Relaxed structures from a DFT study of Fe on Ga's site at the threading screw (c-type) dislocation in GaN (P63mc)

They can include metastable forms and reference structures, such as a clean host or a free molecule. Learned potentials proposed many of the starting structures, and made any amorphous part.

The defect in the dipole's cell (FeGa335N336, charge -1, net moment 4 μB), relaxed in r2SCAN:
672
Lattice="17.5781 -19.2567 2.5678 20.6375 19.2567 -2.5087 0 0 10.3674" pbc="T T T"
N 15.395 13.289 -1.375
N 16.971 10.533 -1.331
N 23.315 10.563 -1.306
N 24.9 13.327 -1.292
N 20.141 10.552 -1.24
N 18.554 13.312 -1.179
N 21.727 13.324 -1.157
N 23.303 16.091 -0.987
Ga 13.751 8.704 -0.909
Ga 26.525 8.722 -0.896
N 20.134 16.082 -0.94
Ga 15.352 11.452 -0.787
Ga 15.345 5.954 -0.655
Ga 24.924 5.984 -0.692
Ga 16.944 8.705 -0.678
Ga 23.331 8.726 -0.672
Ga 24.928 11.473 -0.735
Ga 20.138 8.717 -0.598
Ga 18.539 11.461 -0.611
Ga 21.733 11.47 -0.595
Ga 16.941 14.209 -0.557
Ga 18.543 5.964 -0.51
Ga 21.737 5.974 -0.52
Ga 20.132 14.213 -0.453
Ga 23.325 14.22 -0.507
Ga 23.332 3.23 -0.363
Ga 16.953 3.215 -0.328
Ga 20.145 3.224 -0.286
N 4.255 3.242 -0.248
Ga 18.537 16.96 -0.231
Ga 21.715 16.965 -0.22
Ga 12.197 0.464 0.021
Ga 15.381 0.469 -0.01
Ga 18.562 0.47 -0.001
Ga 21.732 0.478 0
N 32.785 3.185 0.013
N 7.499 3.232 0.061
N 9.266 0.39 0.234
Ga 2.637 2.289 0.234
Ga 23.384 -2.273 0.372
Ga 5.832 2.288 0.355
Ga 34.448 2.262 0.39
N 28.288 -3.167 0.515
Ga 13.823 -2.284 0.48
N 9.054 5.953 0.506
N 31.224 5.955 0.467
Ga 26.586 -2.268 0.627
N 29.557 3.19 0.639
Ga 31.202 2.187 0.688
N 10.62 8.707 0.703
N 29.658 8.729 0.727
Ga 24.978 -5.024 0.785
N 8.95 -3.148 0.775
N 10.741 3.218 0.811
Ga 32.859 4.994 0.843
N 7.432 -5.928 0.917
Ga 12.242 -5.026 0.906
Ga 10.635 -2.244 0.937
Ga 9.053 2.388 0.875
Ga 7.396 5.035 0.876
N 28.063 5.969 0.911
N 12.222 5.95 0.977
N 13.792 8.703 1.047
Ga 10.65 -7.775 1.137
Ga 26.571 -7.775 1.087
N 26.487 8.733 1.06
Ga 28.164 -4.986 1.205
N 31.457 -3.207 1.177
Ga 8.987 7.783 1.155
N 15.392 11.444 1.168
N 24.901 11.497 1.221
N 5.819 -3.166 1.316
N 26.454 3.237 1.315
Ga 29.7 4.998 1.3
N 15.37 5.926 1.302
N 24.887 5.977 1.262
N 16.964 8.692 1.276
N 23.308 8.73 1.281
N 18.553 11.469 1.343
Ga 9.064 -4.988 1.361
N 13.798 3.142 1.44
Ga 10.584 5.028 1.395
N 18.548 5.938 1.445
N 21.724 5.954 1.434
N 20.136 8.712 1.356
N 21.724 11.485 1.358
N 16.975 14.231 1.398
N 23.311 14.253 1.448
Ga 7.479 -7.776 1.493
Ga 29.742 -7.783 1.46
N 34.551 -3.177 1.539
N 27.67 0.45 1.46
Ga 12.164 7.793 1.543
Ga 28.117 7.797 1.533
N 20.138 14.24 1.501
Ga 29.877 -2.181 1.608
N 16.966 3.17 1.629
N 23.311 3.191 1.591
Ga 31.348 -5.043 1.714
N 7.169 -0.372 1.664
N 20.142 3.183 1.67
Ga 13.754 10.545 1.657
Ga 26.524 10.563 1.711
N 18.547 16.997 1.724
N 21.717 17.003 1.736
Ga 5.879 -5.034 1.784
N 4.178 -0.391 1.808
Ga 28.069 2.245 1.781
Ga 26.517 5.077 1.799
Ga 15.346 7.789 1.844
Ga 24.926 7.819 1.839
Ga 7.401 -2.254 1.889
N 1.054 -0.41 1.857
N 33.063 -0.377 1.859
N 36.139 -0.412 1.924
N 15.404 0.398 1.946
N 24.856 0.404 1.922
Ga 13.751 5.032 1.871
Ga 16.949 10.532 1.901
Ga 23.332 10.563 1.925
Ga 15.365 13.263 1.859
Ga 24.93 13.317 1.936
N 30.074 -0.346 2.03
N 12.248 0.294 1.976
N 18.567 0.421 1.954
N 21.725 0.426 1.955
Ga 18.544 7.795 1.998
Ga 21.737 7.807 1.996
Ga 20.139 10.551 1.991
Ga 12.229 2.223 2.056
Ga 16.948 5.046 2.097
Ga 23.335 5.061 2.066
Ga 18.539 13.294 2.051
Ga 21.733 13.305 2.073
Ga 4.256 -2.28 2.19
Ga 32.942 -2.278 2.174
Ga 24.927 2.309 2.232
N 2.632 2.354 2.191
Ga 20.143 5.054 2.155
Ga 23.324 16.057 2.24
N 15.399 -16.03 2.309
N 18.617 -16.022 2.253
N 17.006 -2.337 2.275
N 20.191 -2.33 2.255
N 23.38 -2.335 2.33
Ga 8.809 0.346 2.309
Ga 15.378 2.291 2.317
N 5.813 2.381 2.305
N 34.478 2.355 2.35
Ga 20.126 16.045 2.289
N 13.832 -2.36 2.432
Ga 18.558 2.302 2.391
Ga 21.742 2.309 2.379
N 17.004 -13.291 2.504
N 20.215 -13.285 2.512
N 18.605 -5.075 2.482
N 21.8 -5.072 2.531
N 18.608 -10.551 2.607
N 17.007 -7.817 2.629
N 20.208 -7.811 2.617
N 15.413 -5.082 2.582
N 26.599 -2.357 2.593
Ga 2.62 0.464 2.593
Ga 5.726 0.475 2.587
N 13.786 -13.302 2.653
N 23.428 -13.289 2.694
N 15.401 -10.558 2.683
N 21.815 -10.549 2.686
N 24.994 -5.067 2.739
Ga 16.994 -0.453 2.696
Ga 20.156 -0.447 2.694
Ga 23.31 -0.441 2.713
Ga 26.482 -0.426 2.703
Ga 31.572 0.516 2.734
Ga 34.578 0.454 2.7
Ga 37.696 0.458 2.673
N 31.284 2.414 2.651
Ga 17.017 -16.972 2.805
N 13.81 -7.82 2.793
N 23.408 -7.808 2.758
Ga 13.841 -0.458 2.752
N 8.968 2.272 2.83
N 7.426 5.063 2.83
N 32.861 5.092 2.798
N 25.016 -10.553 2.92
N 12.198 -10.544 2.906
N 12.23 -5.092 2.858
N 10.679 -2.421 2.897
N 26.597 -7.806 3.043
Ga 18.605 -3.205 2.974
Ga 21.784 -3.198 3.008
Ga 4.21 3.215 2.979
Ga 15.416 -14.231 3.126
Ga 18.609 -14.221 3.061
Ga 21.796 -14.219 3.149
N 10.61 -7.774 3.094
Ga 15.438 -3.212 3.064
Ga 10.718 -0.535 3.108
N 9.033 7.771 3.113
Ga 17.015 -11.475 3.237
Ga 20.202 -11.467 3.242
Ga 17.022 -5.965 3.202
Ga 20.201 -5.956 3.181
N 28.181 -5.08 3.159
Ga 24.971 -3.178 3.177
Ga 32.9 3.214 3.228
Ga 15.427 -8.726 3.34
Ga 18.61 -8.716 3.256
Ga 21.794 -8.709 3.325
Ga 23.381 -5.948 3.312
N 9.011 -4.992 3.322
Ga 7.382 3.183 3.274
N 29.643 5.02 3.258
Ga 13.823 -11.482 3.385
Ga 23.385 -11.467 3.406
N 29.784 -7.794 3.417
Ga 13.85 -5.979 3.381
Ga 12.3 -3.243 3.363
N 10.629 4.975 3.357
Ga 24.972 -8.712 3.543
N 7.435 -7.755 3.451
N 29.869 -2.562 3.518
N 12.205 7.758 3.501
N 28.072 7.789 3.491
Ga 12.237 -8.714 3.567
Ga 26.544 -5.957 3.613
N 13.788 10.537 3.614
Ga 10.648 -11.483 3.674
Ga 10.654 -5.939 3.724
N 31.417 -5.088 3.664
N 5.847 -4.981 3.743
Ga 28.148 -3.243 3.712
N 27.981 2.237 3.741
Ga 8.982 5.931 3.731
Ga 31.291 5.934 3.689
N 26.489 10.562 3.667
N 7.431 -2.172 3.849
Ga 29.666 3.166 3.822
N 13.796 4.99 3.829
N 26.464 5.048 3.754
N 15.375 7.77 3.8
N 24.895 7.806 3.793
N 15.37 13.316 3.813
Ga 9.064 -8.702 3.896
Ga 28.149 -8.707 3.878
Ga 29.756 -0.675 3.924
N 21.724 7.798 3.95
Ga 10.574 8.708 3.93
N 16.962 10.544 3.855
N 20.137 10.557 3.944
N 23.312 10.565 3.879
N 24.897 13.328 3.893
Ga 29.74 -5.955 4.048
Ga 9.08 -3.168 3.98
N 12.242 2.18 4.001
Ga 10.568 3.143 4.004
N 23.304 5.041 4.021
N 18.551 7.785 3.951
Ga 29.704 8.711 3.954
N 18.542 13.32 4.006
N 21.721 13.327 4.028
Ga 7.479 -5.934 4.144
N 32.964 -2.259 4.129
N 4.258 -2.232 4.146
N 16.965 5.016 4.051
N 20.137 5.03 4.109
Ga 28.119 5.954 4.141
N 24.871 2.278 4.19
Ga 12.155 5.939 4.204
N 20.115 16.088 4.245
N 23.295 16.093 4.197
N 15.381 2.25 4.271
N 18.554 2.267 4.345
N 21.723 2.275 4.334
Ga 13.749 8.709 4.274
Ga 26.526 8.72 4.287
Ga 31.356 -3.291 4.431
Ga 15.341 11.467 4.397
Ga 24.927 11.473 4.449
Ga 5.898 -3.178 4.542
N 2.656 0.504 4.546
N 5.855 0.537 4.519
Ga 26.518 3.237 4.508
Ga 15.344 5.956 4.528
Ga 24.925 5.983 4.492
Ga 16.94 8.711 4.506
Ga 23.33 8.727 4.512
N 20.145 -0.484 4.648
N 37.69 0.495 4.628
Ga 20.136 8.72 4.586
Ga 18.534 11.467 4.573
Ga 21.731 11.472 4.589
Ga 16.928 14.22 4.626
N 13.773 -0.508 4.708
N 16.969 -0.491 4.651
N 23.296 -0.485 4.666
N 26.394 -0.48 4.673
N 31.335 0.456 4.718
N 34.519 0.487 4.656
Ga 13.743 3.204 4.662
Ga 18.541 5.967 4.673
Ga 21.735 5.977 4.663
Ga 20.125 14.217 4.732
Ga 23.322 14.221 4.677
N 17.026 -16.911 4.762
Ga 34.511 -3.217 4.757
Ga 28.043 0.465 4.841
Ga 23.331 3.238 4.816
N 18.591 -3.229 4.929
Ga 7.51 -0.404 4.904
N 4.257 3.243 4.936
Ga 16.952 3.217 4.855
Ga 20.144 3.226 4.897
N 18.613 -14.17 5.016
N 15.388 -3.234 5.021
N 21.791 -3.227 4.965
Ga 4.265 -0.449 5.043
Ga 18.511 16.961 4.956
Ga 21.704 16.966 4.965
N 15.416 -14.171 5.081
N 21.808 -14.164 5.103
N 20.206 -5.966 5.135
N 24.996 -3.226 5.137
Ga 1.067 -0.46 5.089
Ga 32.902 -0.487 5.12
N 10.466 -0.405 5.089
Ga 24.874 0.513 5.137
N 17.01 -11.439 5.191
N 20.211 -11.436 5.195
N 18.609 -8.703 5.21
N 17.001 -5.969 5.156
Ga 36.101 -0.472 5.161
Ga 12.197 0.465 5.205
Ga 15.38 0.47 5.175
Ga 18.561 0.472 5.184
Ga 21.729 0.483 5.186
N 7.5 3.233 5.245
N 32.833 3.227 5.187
N 13.808 -11.439 5.339
N 15.404 -8.705 5.294
N 21.813 -8.705 5.279
N 13.794 -5.965 5.338
N 23.412 -5.966 5.269
N 12.165 -3.208 5.326
N 23.414 -11.447 5.36
N 9.266 0.39 5.419
Ga 2.641 2.29 5.419
Ga 15.437 -16.049 5.535
Ga 18.614 -16.045 5.482
N 12.199 -8.704 5.523
N 25.016 -8.715 5.5
Ga 17.002 -2.284 5.504
Ga 20.187 -2.279 5.483
Ga 5.834 2.288 5.54
N 10.609 -11.467 5.631
N 26.614 -5.954 5.575
Ga 23.371 -2.265 5.557
Ga 34.469 2.268 5.57
N 31.237 5.962 5.649
Ga 17.018 -13.298 5.733
Ga 20.199 -13.293 5.742
N 10.59 -5.937 5.683
Ga 18.607 -5.036 5.712
N 28.238 -3.165 5.685
Ga 13.822 -2.283 5.664
N 9.055 5.955 5.69
Ga 18.609 -10.543 5.837
N 28.197 -8.722 5.836
Ga 20.203 -7.787 5.847
Ga 15.423 -5.04 5.812
Ga 21.793 -5.029 5.761
Ga 26.547 -2.245 5.771
Ga 31.274 2.218 5.807
N 29.596 3.201 5.786
Ga 13.838 -13.298 5.879
Ga 23.381 -13.298 5.921
Ga 15.425 -10.547 5.913
Ga 21.795 -10.541 5.916
N 9.021 -8.702 5.853
Ga 17.017 -7.792 5.859
N 10.621 8.712 5.887
N 29.659 8.728 5.911
Ga 13.831 -7.795 6.023
Ga 23.389 -7.784 5.987
N 29.783 -5.944 6.007
Ga 24.973 -5.014 5.971
N 8.949 -3.148 5.96
N 10.741 3.219 5.995
Ga 32.877 5.011 6.033
Ga 12.237 -10.551 6.132
Ga 24.981 -10.548 6.149
N 7.431 -5.927 6.101
Ga 12.242 -5.026 6.09
Ga 10.634 -2.245 6.121
Ga 9.054 2.388 6.059
Ga 7.398 5.036 6.06
N 28.073 5.959 6.098
N 12.223 5.951 6.16
N 13.793 8.706 6.23
N 26.489 8.729 6.243
Ga 10.649 -7.775 6.321
Ga 26.566 -7.774 6.272
Ga 8.988 7.786 6.339
N 15.387 11.458 6.35
Ga 28.143 -4.979 6.383
N 31.341 -3.136 6.38
N 24.9 5.959 6.447
N 24.901 11.495 6.405
Ga 9.063 -4.988 6.545
N 5.816 -3.165 6.501
N 26.483 3.181 6.468
Ga 29.721 5 6.474
N 15.371 5.927 6.485
N 16.963 8.696 6.46
N 20.138 8.711 6.54
N 23.313 8.723 6.466
N 18.552 11.471 6.526
N 21.725 11.483 6.542
Ga 29.736 -7.775 6.641
N 13.8 3.142 6.624
Ga 10.585 5.029 6.578
N 18.55 5.938 6.628
N 21.729 5.949 6.618
N 16.974 14.237 6.58
N 23.311 14.253 6.632
Ga 7.479 -7.776 6.677
N 34.51 -3.161 6.717
Ga 12.164 7.794 6.727
Ga 28.118 7.791 6.716
N 20.138 14.241 6.685
Ga 29.698 -2.153 6.764
N 7.166 -0.372 6.849
N 28.205 0.381 6.831
N 16.969 3.169 6.813
N 23.331 3.182 6.776
Ga 13.755 10.547 6.842
Ga 31.311 -5.015 6.887
Ga 28.133 2.319 6.948
N 20.15 3.181 6.854
Ga 26.525 10.56 6.894
N 18.549 17 6.908
N 21.718 17.003 6.919
Ga 5.877 -5.033 6.968
N 1.031 -0.408 7.043
N 4.17 -0.391 6.993
Ga 26.531 5.048 6.967
Ga 15.346 7.79 7.028
Ga 24.932 7.808 7.021
Ga 15.359 13.279 7.04
Ga 7.398 -2.254 7.074
N 32.881 -0.371 7.087
N 36.075 -0.409 7.116
N 15.409 0.398 7.13
N 18.58 0.42 7.139
N 21.762 0.424 7.142
N 24.955 0.412 7.099
Ga 13.752 5.033 7.055
Ga 16.947 10.538 7.083
Ga 23.334 10.559 7.108
Ga 24.93 13.316 7.12
N 12.25 0.294 7.16
Ga 12.23 2.223 7.24
Ga 18.544 7.796 7.181
Ga 21.739 7.805 7.18
Ga 20.138 10.55 7.174
Ga 18.538 13.295 7.234
N 29.445 -0.256 7.315
Ga 16.95 5.046 7.281
Ga 20.146 5.052 7.339
Ga 23.34 5.056 7.251
Ga 21.733 13.304 7.256
N 18.622 -16.019 7.437
Ga 4.25 -2.28 7.374
N 20.201 -2.328 7.439
Ga 32.891 -2.284 7.363
Ga 24.948 2.309 7.432
N 2.626 2.353 7.375
Ga 23.324 16.057 7.424
N 15.415 -16.023 7.492
N 17.011 -2.337 7.458
N 23.404 -2.328 7.515
Ga 8.807 0.345 7.494
Ga 15.38 2.291 7.501
N 34.452 2.348 7.528
N 5.81 2.381 7.489
Ga 20.127 16.047 7.472
N 13.834 -2.36 7.615
Ga 18.563 2.302 7.575
Ga 21.753 2.308 7.564
N 17.009 -13.287 7.688
N 20.218 -13.282 7.696
N 18.609 -5.072 7.666
N 21.807 -5.066 7.715
N 26.638 -2.358 7.741
N 13.798 -13.289 7.837
N 18.611 -10.548 7.791
N 17.009 -7.814 7.813
N 20.211 -7.808 7.801
N 15.415 -5.081 7.765
Ga 2.606 0.463 7.777
Ga 5.721 0.475 7.77
N 31.236 2.415 7.807
N 23.43 -13.286 7.878
N 15.405 -10.553 7.867
N 21.818 -10.545 7.87
N 23.413 -7.801 7.942
N 25.006 -5.05 7.926
Ga 13.844 -0.458 7.935
Ga 17.001 -0.452 7.88
Ga 20.177 -0.446 7.877
Ga 23.367 -0.435 7.893
Ga 26.574 -0.432 7.851
Ga 34.482 0.449 7.879
Ga 31.326 0.531 7.868
Ga 37.659 0.455 7.856
Ga 17.025 -16.971 7.99
N 13.811 -7.818 7.976
N 12.231 -5.092 8.042
N 8.967 2.272 8.014
N 7.426 5.063 8.013
N 32.851 5.071 7.99
N 12.201 -10.54 8.089
N 25.019 -10.546 8.105
N 10.679 -2.421 8.081
Ga 18.612 -14.22 8.246
N 26.604 -7.79 8.229
Ga 15.441 -3.211 8.248
Ga 18.612 -3.202 8.157
Ga 21.8 -3.19 8.192
Ga 4.207 3.214 8.162
Ga 15.422 -14.227 8.31
Ga 21.798 -14.217 8.333
N 10.61 -7.774 8.278
N 28.208 -5.046 8.345
Ga 10.718 -0.535 8.291
N 9.034 7.77 8.297
Ga 17.018 -11.472 8.421
Ga 20.204 -11.464 8.426
Ga 18.613 -8.713 8.44
Ga 17.025 -5.962 8.385
Ga 20.206 -5.952 8.364
Ga 25.006 -3.157 8.371
Ga 32.867 3.185 8.416
N 29.643 5.031 8.44
Ga 15.429 -8.723 8.524
Ga 21.798 -8.705 8.509
Ga 23.391 -5.939 8.495
N 9.011 -4.993 8.506
Ga 12.301 -3.242 8.546
Ga 7.381 3.182 8.457
N 10.629 4.975 8.54
Ga 13.828 -11.475 8.569
Ga 23.388 -11.463 8.59
N 7.435 -7.757 8.635
N 29.787 -7.786 8.599
Ga 13.851 -5.977 8.565
Ga 24.978 -8.704 8.727
N 12.205 7.756 8.685
N 28.07 7.793 8.673
Ga 12.238 -8.711 8.75
Ga 26.561 -5.938 8.798
N 31.404 -5.051 8.837
N 29.901 -2.368 8.758
N 13.793 10.53 8.798
N 26.49 10.562 8.85
Ga 10.651 -11.477 8.857
Ga 10.655 -5.938 8.908
N 5.847 -4.981 8.926
Ga 28.193 -3.218 8.919
N 27.986 2.282 8.888
N 26.462 5.044 8.925
Ga 8.982 5.93 8.914
Ga 31.291 5.938 8.876
N 7.432 -2.172 9.032
Ga 29.655 3.2 9.044
N 13.796 4.989 9.013
N 15.377 7.767 8.984
N 24.896 7.804 8.975
Ga 9.064 -8.702 9.079
Ga 28.152 -8.703 9.062
N 18.554 7.78 9.134
N 21.726 7.794 9.133
Ga 10.575 8.706 9.114
Ga 29.704 8.713 9.138
Ga 29.749 -5.954 9.239
Ga 9.081 -3.168 9.164
N 12.242 2.179 9.185
Ga 10.567 3.142 9.187
N 16.966 5.015 9.235
N 23.307 5.033 9.205
Ga 7.479 -5.935 9.328
N 32.984 -2.25 9.307
N 4.259 -2.233 9.33
N 20.139 5.027 9.293
Ga 28.114 5.962 9.323
Ga 29.615 -0.581 9.428
N 24.882 2.264 9.389
Ga 12.155 5.937 9.387
N 15.381 2.249 9.454
N 18.555 2.266 9.529
N 21.724 2.272 9.517
Ga 31.375 -3.264 9.617
Ga 5.899 -3.178 9.725
N 2.652 0.503 9.728
N 5.854 0.537 9.702
Ga 26.512 3.26 9.728
N 26.359 -0.61 9.784
N 16.97 -0.491 9.834
N 20.147 -0.486 9.83
N 23.3 -0.49 9.842
N 31.246 0.42 9.831
N 34.489 0.493 9.822
N 37.679 0.495 9.808
Ga 13.743 3.204 9.846
N 17.013 -16.915 9.946
N 13.773 -0.508 9.891
Ga 34.518 -3.215 9.951
Fe 27.697 0.675 10.041
N 18.593 -3.229 10.112
N 21.797 -3.228 10.148
Ga 7.51 -0.403 10.087
N 18.609 -14.174 10.2
N 15.389 -3.234 10.204
Ga 4.263 -0.449 10.226
N 15.41 -14.18 10.265
N 21.806 -14.165 10.287
N 17.002 -5.97 10.339
N 20.207 -5.967 10.318
N 25.016 -3.235 10.333
Ga 1.061 -0.458 10.27
Ga 32.874 -0.486 10.281
Ga 36.082 -0.465 10.336
N 10.467 -0.405 10.271
Ga 24.885 0.476 10.339
N 17.008 -11.443 10.375
N 20.21 -11.438 10.379
N 18.608 -8.705 10.393
N 13.805 -11.446 10.524
N 23.414 -11.447 10.544
N 15.404 -8.708 10.478
N 21.814 -8.706 10.462
N 13.794 -5.966 10.521
N 23.415 -5.969 10.452
N 12.166 -3.208 10.51
Ga 15.417 -16.061 10.719
Ga 18.605 -16.05 10.666
N 12.199 -8.705 10.707
N 25.018 -8.715 10.683
Ga 17.003 -2.284 10.687
Ga 20.191 -2.281 10.666
N 10.61 -11.465 10.814
N 26.628 -5.954 10.757
Ga 17.013 -13.304 10.917
Ga 20.197 -13.295 10.925
N 10.591 -5.937 10.867
Ga 18.607 -5.036 10.895
Ga 21.795 -5.031 10.943
Ga 18.607 -10.546 11.021
N 9.021 -8.702 11.036
N 28.201 -8.724 11.02
Ga 17.016 -7.794 11.043
Ga 20.203 -7.788 11.03
Ga 15.423 -5.04 10.996
Ga 13.831 -13.309 11.064
Ga 23.38 -13.299 11.104
Ga 15.422 -10.552 11.097
Ga 21.794 -10.542 11.099
Ga 13.831 -7.795 11.207
Ga 23.389 -7.787 11.17
N 29.803 -5.953 11.195
Ga 12.238 -10.551 11.317
Ga 24.981 -10.549 11.332
